Relaxed structures: amorphous As43Ge22Te35

A learned potential made each cell by melting and quenching, and DFT then relaxed it at 0 K.

A cell of the glass, with its volume free (As42Ge22Te34), relaxed in r2SCAN+rVV10:
98
Lattice="14.3063 0 0 0 14.3063 0 0 0 14.3063" pbc="T T T"
As 0.909 13.878 0.323
As 8.749 14.163 0.413
As 9.769 2.051 0.608
Te 12.055 5.658 0.769
As 12.169 1.578 0.923
Te 8.803 7.165 1.444
As 1.635 11.879 1.538
Ge 6.621 8.504 1.573
Te 2.126 4.146 1.651
Te 13.342 9.622 1.732
Ge 1.171 6.612 1.772
Te 5.037 6.481 2.026
As 6.05 0.946 2.097
As 12.268 13.706 2.136
As 3.072 8.19 2.179
As 3.968 12.566 2.16
Ge 9.868 13.218 2.395
As 11.926 7.523 2.631
As 3.638 0.718 2.747
As 6.786 3.218 2.72
Ge 9.067 2.328 2.944
As 9.566 10.774 2.937
As 12.887 2.86 2.972
Te 6.954 10.528 3.205
As 13.949 6.692 3.793
As 6.874 13.817 3.931
Te 10.729 4.051 3.956
As 12.526 0.706 4.209
As 9.137 0.274 4.314
Te 0.5 13.808 4.5
Te 3.613 3.751 4.6
Te 3.718 11.899 4.716
Te 0.242 9.081 4.768
Ge 6.072 2.926 5.028
As 3.664 0.228 5.221
Ge 9.671 10.723 5.436
Te 5.418 7.872 5.663
As 6.005 0.616 5.9
Te 11.963 11.958 5.905
Te 10.42 8.323 6.075
Te 13.713 4.088 6.48
Te 7.488 4.328 6.719
As 1.929 6.725 6.702
Te 7.517 11.541 6.68
Ge 12.763 9.453 6.913
As 3.421 8.739 7.024
As 3.251 4.614 7.077
Ge 0.269 13.931 7.108
Ge 5.41 5.797 7.222
As 1.76 1.544 7.374
As 11.413 3.427 7.592
As 12.197 14.065 7.799
Te 1.109 11.568 8.009
As 11.036 5.701 8.498
Te 3.815 12.317 8.648
Te 8.978 0.79 8.671
Ge 0.429 3.15 8.763
Te 7.801 7.726 8.773
Ge 8.66 12.47 8.833
Ge 3.028 0.489 9.142
Ge 1.258 6.695 9.093
Te 5.066 2.027 9.347
As 4.437 8.706 9.294
As 12.513 2.182 9.43
As 5.583 6.533 9.554
Te 10.673 11.003 9.76
Te 13.182 5.997 10.027
Ge 12.436 12.946 10.057
Te 2.246 4.547 10.166
Te 6.532 12.27 10.41
As 2.265 8.53 10.474
As 7.684 3.819 10.571
Ge 9.916 4.989 10.603
Ge 0.256 11.777 10.886
Te 1.238 0.747 11.013
Ge 6.273 0.497 11.078
As 8.561 8.714 11.104
As 8.582 1.486 11.177
Te 13.274 9.444 11.335
Te 11.619 3.206 11.662
As 2.643 11.457 11.828
As 10.1 6.932 12.078
As 11.953 14.139 12.246
As 6.467 7.932 12.264
Te 2.973 6.975 12.483
Ge 9.619 13.178 12.535
Ge 2.581 13.711 12.797
Te 7.027 4.068 13.105
As 13.581 12.606 13.183
Te 4.956 0.334 13.364
Ge 8.092 6.442 13.382
Te 0.621 3.974 13.631
Ge 12.403 10.417 13.682
Te 9.832 10.735 13.728
As 5.94 9.733 13.845
As 1.68 10.416 13.809
As 14.249 6.527 13.864
Ge 3.561 8.92 14.174

A cell of the glass, with its volume free (As44Ge22Te36), relaxed in r2SCAN+rVV10:
102
Lattice="14.5363 0 0 0 14.5363 0 0 0 14.5363" pbc="T T T"
Te 13.428 1.19 0.477
As 3.912 12.469 0.745
As 13.294 5.642 0.782
Te 5.899 3.754 0.917
As 9.508 5.513 1.025
Te 1.316 10.333 0.992
Ge 1.038 2.536 1.086
As 7.14 6.067 1.372
As 10.693 12.912 1.451
As 4.846 9.114 1.617
Te 6.019 13.847 1.643
Te 12.203 9.063 2.033
Te 0.353 7.069 2.364
As 8.413 8.923 2.37
Te 12.863 3.77 2.506
Ge 10.167 10.66 2.489
As 13 12.939 2.452
As 3.315 10.838 2.584
As 1.99 13.768 2.819
As 6.458 10.114 3.213
Ge 1.646 1.636 3.336
Te 8.098 1.292 3.582
Ge 4.334 14.179 3.571
Te 4.503 6.382 3.776
Ge 13.016 10.819 3.773
As 1.087 5.197 3.954
As 12.21 0.079 4.069
Te 4.103 2.179 4.411
Ge 6.054 8.239 4.812
As 8.139 13.56 4.79
As 2.275 7.209 4.874
Ge 1.154 13.032 5.004
Te 0.602 10.5 5.183
Te 10.737 10.746 5.196
Te 12.361 7.082 5.343
Te 8.401 7.233 5.26
Ge 10.513 13.373 5.432
As 0.506 1.959 5.526
Te 10.187 2.748 5.627
Te 4.876 12.725 5.641
As 7.73 3.495 5.881
As 14.1 5.196 5.93
As 13.854 14.378 5.9
As 2.76 1.463 6.645
As 2.718 13.467 6.84
Te 4.871 9.249 6.904
Te 4.751 5.138 7.073
As 1.216 6.613 7.124
Ge 7.966 14.225 7.204
Ge 8.191 5.601 7.343
Te 6.538 1.837 7.559
As 10.43 14.469 7.64
Ge 11.955 7.289 7.913
Te 2.346 4.49 8.213
Te 10.901 3.667 8.256
As 8.866 9.015 8.644
Ge 6.435 8.336 8.784
As 7.162 12.496 8.815
Te 13.031 2.026 8.927
As 9.772 6.746 8.898
Te 12.89 9.576 8.857
As 6.35 5.844 8.999
Te 13.435 5.672 9.361
As 10.9 12.912 9.53
As 5.109 13.552 9.759
As 3.794 11.379 9.868
Te 2.438 8.102 10.026
Te 1.815 0.567 10.099
Ge 14.38 7.937 10.201
Ge 8.691 13.551 10.418
Ge 12.081 0.279 10.643
As 8.715 1.481 10.552
Te 5.563 9.674 10.902
Te 4.901 3.299 11.024
Te 9.223 9.435 11.257
As 0.112 11.574 11.286
Ge 14.314 14.037 11.443
Ge 2.643 2.289 11.941
Ge 6.688 1.618 12.034
Te 0.481 3.732 11.95
As 10.076 7.027 11.965
As 2.516 12.018 11.961
As 7.829 6.009 12.092
As 5.567 13.928 12.219
As 10.48 1.182 12.337
Te 11.169 3.708 12.296
Ge 2.153 7.905 12.625
Te 7.78 12.663 12.714
Te 14.08 8.092 12.8
Ge 2.928 10.078 13.415
Ge 8.92 4.298 13.507
Te 11.112 11.888 13.596
As 13.835 11.694 13.695
As 6.623 7.321 13.839
As 0.397 13.92 13.787
Te 3.118 5.974 14.091
As 7.706 2.269 14.248
As 5.183 10.621 14.218
Ge 0.83 4.677 14.348
Te 3.144 1.435 14.357
As 10.275 7.619 14.401
As 8.307 9.077 14.402

A cell of the glass, with its volume free (As42Ge22Te34), relaxed in r2SCAN+rVV10:
98
Lattice="14.1424 0 0 0 14.1424 0 0 0 14.1424" pbc="T T T"
Te 7.159 0.862 0.008
As 10.901 10.726 0.076
As 8.342 5.614 0.25
Ge 4.066 5.421 0.594
Te 3.581 1.934 1.264
Ge 2.675 8.874 1.333
As 4.336 12.886 1.259
As 0.631 14.112 1.442
Te 8.969 12.58 1.735
As 7.761 2.704 1.769
Te 5.076 10.307 1.781
Te 11.581 1.794 1.954
As 8.305 9.164 1.982
Ge 5.461 3.721 2.098
As 2.08 12.251 2.148
Ge 9.156 6.859 2.207
Te 12.844 12.6 2.431
As 10.403 10.447 2.5
Te 11.688 7.137 2.593
Te 0.103 4.299 2.743
Ge 1.425 1.953 2.791
Te 3.836 6.922 2.888
Te 0.499 8.901 3.134
Ge 9.989 0.324 3.329
As 8.141 1.794 4.06
As 9.939 3.553 4.127
Ge 1.815 5.666 4.233
As 13.701 11.071 4.369
Te 6.65 12.927 4.353
As 5.239 10.675 4.455
Te 8.386 5.861 4.556
Te 5.424 3.888 4.759
Te 1.812 12.381 4.808
As 7.022 8.955 4.859
Ge 10.861 6.846 5.129
Te 4.471 0.29 5.201
As 1.748 1.685 5.184
As 8.889 10.572 5.25
As 0.711 7.57 5.446
Te 11.181 13.326 5.428
Ge 2.922 3.826 5.472
As 13.348 2.233 5.637
As 10.546 9.042 6.258
As 14.011 4.475 6.452
Te 2.836 8.565 6.6
Te 10.446 3.145 6.675
Ge 11.791 5.471 7.149
As 9.334 13.776 7.248
As 6.635 8.647 7.261
As 5.313 6.499 7.43
As 8.114 11.577 7.435
Ge 1.76 10.902 7.669
As 3.821 0.18 7.845
As 14.082 1.152 7.771
Te 4.393 11.669 7.792
As 9.002 8.041 7.895
Te 3.159 3.75 8.079
Te 7.175 4.685 8.075
Te 12.66 11.611 8.382
As 0.602 3.442 8.6
As 6.044 0.546 8.91
Ge 10.96 13.449 9.098
As 9.26 10.169 9.168
As 12.278 1.378 9.463
Te 0.313 7.394 9.511
Te 4.286 7.3 9.732
Ge 6.291 2.879 9.787
As 11.767 4.793 9.915
As 1.853 13.617 10.067
As 11.919 7.254 10.186
Te 8.814 2.235 10.388
As 1.528 11.163 10.35
Ge 5.147 11.436 10.367
Te 7.062 9.715 10.61
As 8.365 6.653 10.808
Ge 13.18 10.646 11.031
Ge 13.884 0.374 11.091
As 1.386 5.596 11.133
Te 9.328 12.842 11.099
Ge 9.668 4.575 11.21
As 5.647 13.707 11.163
Ge 5.963 6.223 11.473
Ge 13.467 4.387 11.722
As 3.369 0.22 11.894
As 3.388 10.476 11.858
Te 5.126 3.778 11.956
Te 0.485 2.287 12.693
Ge 11.775 7.238 12.691
Te 12.876 12.781 12.661
Ge 9.566 0.913 12.79
Ge 9.309 7.389 12.993
As 2.876 12.43 13.33
Te 1.312 6.638 13.545
Te 10.33 3.908 13.728
Te 5.611 7.526 13.71
As 8.683 9.633 13.728
Te 13.049 9.176 13.836
As 12.79 5.35 13.871

A cell of the glass, with its volume free (As44Ge22Te36), relaxed in r2SCAN+rVV10:
102
Lattice="14.3819 0 0 0 14.3819 0 0 0 14.3819" pbc="T T T"
As 4.88 4.252 0.023
Te 5.068 7.792 0.1
Te 5.97 12.611 0.321
Te 14.294 8.898 0.819
As 2.065 5.324 0.894
Te 5.854 2.034 1.032
Ge 8.417 2.548 1.093
As 12.795 0.225 1.311
Ge 9.638 8.742 1.408
As 14.193 6.182 1.515
As 3.882 9.709 1.49
Te 7.368 7.253 1.731
As 10.531 13.689 1.68
Te 1.775 12.878 1.933
Te 7.834 11.461 2.113
Te 10.898 6.404 2.269
Te 12.724 2.556 2.584
As 2.498 8.222 2.929
As 12.24 10.94 2.995
Ge 13.734 13.024 3.002
Te 2.49 2.267 3.316
As 5.681 9.361 3.265
As 9.253 2.802 3.5
As 9.8 0.401 3.807
Te 5.236 5.439 3.773
Te 7.337 13.806 3.805
Ge 9.582 9.359 3.923
Te 3.52 13.657 4.043
Ge 1.756 10.228 4.345
Ge 0.108 2.059 4.448
As 13.411 9.175 4.424
Ge 11.333 7.754 4.466
As 4.242 7.749 4.608
Te 6.899 2.283 4.71
As 10.524 11.514 4.769
Ge 3.252 4.216 4.919
Te 1.187 5.82 4.979
As 7.66 8.254 5.027
Te 4.367 11.113 4.99
As 13.473 14.233 5.13
As 8.537 5.887 5.228
As 13.841 3.932 5.905
Ge 12.454 10.682 6.137
As 10.729 6.193 6.319
Ge 11.036 14.232 6.258
Te 0.106 12.38 6.713
Te 11.296 2.455 6.866
Te 1.444 9.284 6.979
Te 4.931 0.11 7.08
Te 6.957 5.281 7.27
Te 3.477 3.447 7.434
Te 7.856 9.299 7.403
Ge 6.993 1.981 7.48
As 8.541 14.261 7.518
Ge 2.361 6.758 7.565
As 6.666 12.643 7.795
Ge 0.883 3.629 7.918
Ge 9.758 7.635 8.084
Ge 3.789 10.068 8.2
Te 12.057 9.08 8.383
Te 0.204 5.902 8.974
As 11.814 14.142 9.061
Te 0.511 1.546 9.335
Ge 8.645 5.628 9.332
Ge 12.262 2.191 9.554
Te 2.51 12.037 9.741
As 9.488 14.185 9.811
As 9.093 3.189 10.011
As 9.136 11.755 10.048
As 4.093 14.217 10.031
Te 3.147 8.297 10.183
As 6.295 13.13 10.239
Ge 11.379 10.815 10.267
As 13.046 12.584 10.51
Te 6.705 2.648 10.849
Te 0.509 9.046 10.818
As 5.704 10.8 10.898
Te 11.306 6.003 11.015
Te 6.753 6.589 11.041
Te 3.084 4.97 11.309
As 8.453 8.646 11.315
As 3.576 11.271 12.089
Ge 10.224 3.866 12.153
As 11.827 9.523 12.342
As 14.157 4.063 12.473
Ge 8.876 11.861 12.502
Te 3.734 13.832 12.719
Ge 6.772 4.429 12.794
As 10.191 7.739 12.801
Te 12.195 2.301 12.904
As 3.358 2.947 12.902
As 7.146 10.146 12.884
As 12.476 12.986 12.917
Ge 0.316 7.586 12.988
As 7.651 13.94 13.148
As 2.599 6.704 13.291
As 13.067 5.9 13.73
Te 0.23 11.734 13.745
As 10.893 11.247 13.8
As 8.841 4.629 14.09
As 9.529 0.674 14.292
As 1.27 3.195 14.278

A cell of the glass, with its volume free (As42Ge22Te34), relaxed in r2SCAN+rVV10:
98
Lattice="14.1501 0 0 0 14.1501 0 0 0 14.1501" pbc="T T T"
Te 10.992 3.849 0.012
Ge 6.236 8.764 0.579
Te 8.802 7.991 0.747
Ge 1.752 8.301 0.869
As 8.84 0.408 1.007
Te 11.36 13.695 0.953
As 0.34 1.555 1.052
Ge 10.048 10.972 1.148
As 3.671 14.069 1.146
Ge 12.798 5.359 1.294
As 1.371 10.892 1.32
As 3.752 11.603 1.334
Ge 0.797 4.016 1.419
As 7.411 5.205 1.794
Ge 3.828 5.577 1.805
Te 5.414 3.494 2.242
As 12.366 1.595 2.339
Ge 9.584 3.959 2.277
Te 4.402 8.142 2.442
Te 11.946 9.678 2.526
Ge 1.728 0.245 2.656
Te 5.628 0.031 2.858
As 8.794 1.693 3.108
Te 8.377 11.387 3.206
Te 0.401 7.566 3.271
Te 11.41 5.468 3.518
Ge 0.981 12.067 3.629
Te 1.947 5.239 3.728
As 12.258 11.64 4.259
As 12.817 0.429 4.444
Te 8.785 7.724 4.524
Te 2.185 1.977 4.568
Te 3.285 10.822 4.562
Ge 10.34 0.387 4.674
Ge 4.481 13.077 4.941
As 9.922 12.098 5.169
As 6.526 8.618 5.414
Te 6.23 2.635 5.648
As 5.369 6.426 5.57
As 13.522 10.056 5.824
Ge 12.638 2.396 6.011
As 9.29 5.815 6.24
As 2.629 14.129 6.176
Te 2.112 7.805 6.469
Te 6.576 12.828 6.467
Ge 7.033 4.937 6.638
Te 13.412 5.083 6.697
Te 10.154 1.788 6.862
As 11.602 9.078 7.081
Te 0.447 11.822 7.511
As 6.402 0.955 7.697
Te 3.642 3.805 7.741
As 4.153 6.763 7.684
Ge 7.201 8.807 7.753
Ge 3.927 1.122 7.937
Te 14.064 1.46 8.106
Ge 12.888 7.262 8.163
As 8.788 6.959 8.389
As 8.332 10.862 8.536
Ge 0.951 8.258 8.752
As 11.58 12.786 8.848
Te 4.941 9.283 8.961
As 13.471 3.797 9.057
As 6.973 5.432 9.073
Ge 11.725 10.363 9.173
Ge 1.756 4.028 9.545
As 1.244 10.548 9.689
As 6.332 11.496 9.892
Te 8.451 3.504 10.12
Te 11.425 6.447 10.201
As 9.696 9.578 10.205
As 9.491 13.315 10.192
Te 3.583 14.006 10.186
As 13.132 13.483 10.649
As 6.06 2.488 10.654
Te 1.822 6.566 10.677
As 13.379 9.788 10.919
Te 11.094 0.88 11.403
Te 2.088 2.021 11.417
As 7.084 7.96 11.355
Ge 13.518 6.098 11.764
As 9.663 11.402 11.837
Ge 7.358 10.466 11.885
As 5.395 4.37 12.159
Te 6.674 0.641 12.379
Te 3.384 9.282 12.415
As 12.739 11.693 12.381
Te 13.742 3.605 12.486
As 8.765 6.579 12.642
As 5.244 7.494 12.896
As 4.372 11.644 13.108
As 8.688 2.104 13.21
Te 1.028 12.251 13.255
As 3.826 3.003 13.518
Ge 7.512 4.487 13.536
Te 13.039 7.571 13.917
As 2.394 4.998 13.955
As 6.554 11.126 14.111

A cell of the glass, with its volume free (As44Ge22Te36), relaxed in r2SCAN+rVV10:
102
Lattice="14.4032 0 0 0 14.4032 0 0 0 14.4032" pbc="T T T"
Te 12.359 10.399 0.12
Te 1.442 2.584 0.161
Te 4.856 13.078 0.429
As 5.083 1.221 0.967
Ge 1.804 5.115 1.079
Te 8.062 11.604 1.108
As 11.237 6.247 1.298
Ge 7.528 1.546 1.378
Te 7.434 4.144 1.395
Ge 10.408 13.559 1.525
Te 12.589 0.877 1.552
As 7.164 7.853 2.021
As 12.899 4.707 2.385
Te 4.673 7.191 2.522
Ge 9.464 5.196 2.681
Ge 13.944 9.582 2.666
Ge 9.815 9.805 2.744
Ge 6.361 10.19 2.832
As 3.901 0.619 3.058
As 1.36 7.752 3.08
Te 11.565 11.79 3.208
Te 8.594 0.243 3.344
Te 0.685 12.031 3.321
As 5.082 12.893 3.442
Te 3.312 4.091 3.605
As 3.127 11.292 3.839
Te 0.984 2.513 3.92
Ge 13.828 6.486 3.868
As 8.418 7.009 3.983
Te 11.12 3.766 4.123
Te 12.204 8.369 4.579
As 4.492 8.657 4.72
Te 4.951 2.127 4.908
Te 8.184 10.621 4.914
As 6.711 5.516 4.953
As 12.662 0.5 5.146
As 2.036 8.651 5.267
As 10.669 13.63 6.02
Te 5.425 13.009 6.103
As 2.078 14.034 6.12
As 0.023 5.623 6.159
As 3.096 11.768 6.304
Ge 0.385 3.158 6.389
As 5.536 7.146 6.378
Te 8.766 1.05 6.474
As 14.086 13.454 6.626
Ge 7.328 8.776 6.721
As 2.117 6.663 6.814
As 12.558 2.263 6.922
Te 8.3 4.808 6.933
As 12.39 6.309 7.422
Te 13.206 10.473 7.544
Te 4.1 3.799 7.699
Te 9.088 7.339 7.98
Ge 2.521 0.445 8.416
As 1.793 2.856 8.44
Ge 11.288 13.821 8.433
As 13.474 0.602 8.529
Te 6.326 10.407 8.48
Ge 1.123 7.698 8.849
As 13.108 8.194 8.866
Te 5.09 0.485 9.095
As 12.839 4.56 9.207
Te 9.185 0.667 9.307
Ge 11.674 11.589 9.379
As 3.483 11.855 9.504
As 9.591 10.283 9.721
Te 10.321 4.213 9.821
As 4.723 5.081 9.933
Ge 5.486 8.357 10.063
Te 2.691 9.407 10.128
As 1.551 13.326 10.095
Te 6.9 3.664 10.428
As 1.317 5.976 10.691
As 13.31 6.1 11.115
As 10.743 8.737 11.34
As 13.089 11.823 11.348
Te 8.582 12.164 11.279
Ge 10.338 6.117 11.647
As 5.055 0.348 11.716
Ge 3.739 3.803 11.842
Ge 2.56 0.321 11.904
Te 12.392 1.432 11.863
As 1.55 2.614 11.923
Ge 4.215 11.936 12.032
As 13.029 9.462 12.086
Te 7.84 6.731 12.172
As 5.762 2.631 12.592
Te 5.472 9.544 12.622
As 1.727 7.341 12.747
As 13.457 4.579 13.073
Ge 7.928 10.444 13.14
As 11.552 12.559 13.181
Te 1.933 11.053 13.25
As 9.394 8.498 13.405
Te 8.819 0.909 13.57
Te 3.798 5.782 13.61
As 11.037 4.753 13.733
Ge 13.422 14.112 13.667
Ge 11.093 2.186 14.065
As 14.365 6.536 14.306
Te 1.808 13.636 14.315
